Relaxed structures: Cc Cu2SiS3(010) on Pm-3m K3AuO(110)

2 cells of Cu2SiS3(010) on 2 of K3AuO(110), with [101] along [1-10]; the film is strained by +1.9% and −0.2% in the plane and −0.8% along its normal. The learned potential PET-MAD placed the film on the substrate, for up to three pairs of terminations. DFT then relaxed up to 6 Å on each side of the interface, with the rest of the substrate held and the rest of the film rigid, and the same atoms of each slab alone.

The interface (12 Au, 32 Cu, 36 K, 12 O, 48 S and 16 Si atoms), relaxed in r2SCAN+rVV10:
156
Lattice="0 7.3334 0 -10.371 0 0 0 0 57.6" pbc="T T F"
K -7.783 2.063 7.028
K -2.598 2.063 7.028
O -7.781 0.08 8.422
O -2.595 0.08 8.422
K -10.369 6.961 8.392
K -5.183 6.961 8.392
Au -5.19 3.418 8.666
Au -0.004 3.418 8.666
K -7.781 5.343 10.083
K -2.596 5.343 10.083
K -7.779 1.646 10.472
K -2.593 1.646 10.472
Au -5.186 0 12.098
Au 0 0 12.098
O -7.778 3.667 12.098
K -5.186 3.667 12.098
O -2.593 3.667 12.098
K 0 3.667 12.098
K -7.778 1.833 13.931
K -2.593 1.833 13.931
K -7.778 5.5 13.931
K -2.593 5.5 13.931
O -7.778 0 15.765
K -5.186 0 15.765
O -2.593 0 15.765
K 0 0 15.765
Au -5.186 3.667 15.765
Au 0 3.667 15.765
K -7.778 1.833 17.598
K -2.593 1.833 17.598
K -7.778 5.5 17.598
K -2.593 5.5 17.598
Au -5.186 0 19.431
Au 0 0 19.431
O -7.778 3.667 19.431
K -5.186 3.667 19.431
O -2.593 3.667 19.431
K 0 3.667 19.431
K -7.778 1.833 21.265
K -2.593 1.833 21.265
K -7.778 5.5 21.265
K -2.593 5.5 21.265
Au -10.369 3.625 22.962
Au -5.179 3.623 22.951
K -10.366 0.023 23.138
O -7.775 0.01 23.064
K -5.18 0.022 23.13
O -2.586 0.009 23.069
K -7.752 5.322 24.758
K -2.594 5.314 24.76
K -7.749 1.607 25.207
K -2.6 1.613 25.207
Au -10.365 7.029 26.485
Au -5.196 7.036 26.457
O -7.749 3.733 26.678
O -2.568 3.732 26.697
K -10.341 3.23 27.08
K -5.164 3.269 27.139
K -7.821 5.651 28.318
K -2.587 5.71 28.274
S -10.339 1.045 29.783
S -5.106 1.046 29.871
S -5.13 4.931 30.027
S -10.281 4.507 30.083
Cu -5.86 2.945 30.728
Cu -0.604 6.506 30.794
Si -0.619 2.704 30.945
Si -5.73 6.711 31.054
Cu -9.233 1.244 31.797
S -2.531 2.747 31.849
S -7.749 6.737 31.802
Cu -3.95 0.855 31.857
Cu -3.832 4.609 31.904
Cu -8.954 4.822 31.964
S -7.615 2.936 32.136
S -2.406 6.459 32.144
Cu -6.4 6.528 33.626
Cu -1.206 2.862 33.703
Si -6.384 3.041 33.837
Si -1.186 6.665 33.838
S -10.261 0.983 33.874
S -5.136 1.184 33.935
S -5.077 4.684 33.863
S -10.303 4.808 33.913
S -7.716 2.987 35.597
S -2.53 6.654 35.597
Cu -8.97 1.035 35.722
Si -3.768 1.189 35.688
S -2.471 2.837 35.682
Cu -3.784 4.702 35.722
Si -8.954 4.856 35.688
S -7.657 6.504 35.682
S -5.008 1.047 37.379
S -10.194 4.713 37.379
Cu -6.365 2.875 37.454
Cu -1.179 6.542 37.454
S -10.194 1.05 37.632
Cu -1.187 2.874 37.557
S -5.008 4.717 37.632
Cu -6.373 6.541 37.557
Cu -3.784 1.032 39.288
Si -8.953 1.191 39.322
S -7.654 2.836 39.329
Cu -8.969 4.699 39.288
Si -3.767 4.857 39.322
S -2.468 6.503 39.329
S -2.533 2.986 39.415
S -7.718 6.652 39.415
S -10.309 1.154 41.084
S -5.123 4.82 41.084
S -5.064 1.004 41.169
Cu -6.377 2.868 41.209
Si -1.176 3.023 41.175
S -10.249 4.671 41.169
Cu -1.192 6.535 41.209
Si -6.361 6.689 41.175
Cu -8.958 1.042 42.941
S -2.415 2.88 42.866
Cu -3.772 4.708 42.941
S -7.601 6.547 42.866
Cu -3.78 1.04 43.044
Cu -8.965 4.707 43.044
S -7.601 2.883 43.119
S -2.415 6.55 43.119
S -10.247 1.003 44.816
Cu -1.191 2.866 44.775
Si -6.36 3.024 44.809
S -5.061 4.67 44.816
Cu -6.377 6.532 44.775
Si -1.175 6.691 44.809
S -5.125 1.153 44.902
S -10.311 4.819 44.902
S -2.483 2.837 46.639
S -7.71 3.002 46.582
S -7.668 6.504 46.639
S -2.525 6.668 46.582
Cu -8.967 1.052 46.736
Si -3.792 1.192 46.682
Cu -3.781 4.718 46.736
Si -8.978 4.859 46.682
S -5.035 1.051 48.356
S -10.22 4.718 48.356
Cu -6.42 2.896 48.518
Cu -1.235 6.563 48.518
S -10.231 1.104 48.631
Cu -1.337 2.937 48.628
S -5.046 4.77 48.631
Cu -6.522 6.603 48.628
Cu -3.28 1.083 49.738
Cu -8.466 4.75 49.738
Si -8.496 1.061 49.791
Si -3.311 4.727 49.791
S -7.626 2.805 50.472
S -2.44 6.472 50.472
S -2.509 3.001 50.59
S -7.694 6.667 50.59

The strained slab of Cc Cu2SiS3(010) alone (32 Cu, 48 S and 16 Si atoms), relaxed in r2SCAN+rVV10:
96
Lattice="0 7.3334 0 -10.371 0 0 0 0 34.56" pbc="T T F"
S -5.052 4.752 6.929
S -10.217 1.187 6.984
S -4.947 0.904 7.082
S -10.159 4.664 7.068
Cu -5.831 2.831 7.766
Si -0.658 2.921 7.789
Si -5.809 6.484 7.799
Cu -0.646 6.598 7.778
Cu -9.019 1.07 8.923
S -2.426 2.983 8.909
Cu -3.911 4.855 8.883
S -7.59 6.559 8.905
Cu -3.733 1.09 9.024
Cu -8.941 4.673 9.005
S -7.555 2.848 9.194
S -2.378 6.566 9.196
Cu -1.157 2.854 10.795
Cu -6.334 6.526 10.806
S -10.204 0.996 10.904
Si -6.328 3.013 10.884
S -5.018 4.657 10.91
Si -1.142 6.685 10.887
S -5.063 1.149 10.966
S -10.25 4.818 10.967
S -7.664 2.973 12.65
S -2.478 6.64 12.65
Si -3.716 1.175 12.741
S -2.419 2.824 12.734
Si -8.902 4.842 12.741
S -7.605 6.49 12.734
Cu -8.918 1.021 12.775
Cu -3.732 4.688 12.775
S -4.956 1.033 14.431
S -10.142 4.699 14.431
Cu -6.313 2.861 14.507
Cu -1.127 6.528 14.507
Cu -1.135 2.86 14.609
Cu -6.321 6.527 14.609
S -10.142 1.036 14.685
S -4.956 4.703 14.685
Cu -3.732 1.019 16.34
Cu -8.917 4.685 16.34
Si -8.901 1.177 16.374
S -7.602 2.823 16.381
Si -3.715 4.844 16.374
S -2.416 6.489 16.381
S -2.481 2.972 16.468
S -7.666 6.639 16.468
S -10.257 1.14 18.136
S -5.071 4.807 18.136
S -5.012 0.99 18.221
Si -1.124 3.009 18.228
S -10.197 4.657 18.221
Si -6.309 6.676 18.228
Cu -6.325 2.854 18.262
Cu -1.14 6.521 18.262
S -2.363 2.866 19.918
S -7.549 6.533 19.918
Cu -8.906 1.028 19.994
Cu -3.72 4.694 19.994
Cu -3.728 1.027 20.096
Cu -8.913 4.693 20.096
S -7.549 2.87 20.172
S -2.363 6.536 20.172
Cu -1.139 2.852 21.827
Cu -6.325 6.519 21.827
S -10.195 0.989 21.868
Si -6.308 3.01 21.861
S -5.009 4.656 21.868
Si -1.123 6.677 21.861
S -5.073 1.139 21.955
S -10.259 4.805 21.955
S -7.659 2.988 23.634
S -2.473 6.655 23.634
Si -3.74 1.178 23.734
S -2.431 2.823 23.691
Si -8.926 4.845 23.734
S -7.616 6.49 23.691
Cu -8.915 1.038 23.789
Cu -3.729 4.704 23.789
S -4.983 1.038 25.409
S -10.168 4.704 25.409
Cu -6.368 2.882 25.571
Cu -1.183 6.549 25.571
S -10.179 1.09 25.684
Cu -1.285 2.923 25.681
S -4.994 4.756 25.684
Cu -6.47 6.59 25.681
Si -8.444 1.047 26.844
Cu -3.228 1.069 26.791
Cu -8.414 4.736 26.791
Si -3.259 4.714 26.844
S -7.574 2.791 27.524
S -2.388 6.458 27.524
S -2.457 2.987 27.643
S -7.643 6.653 27.643
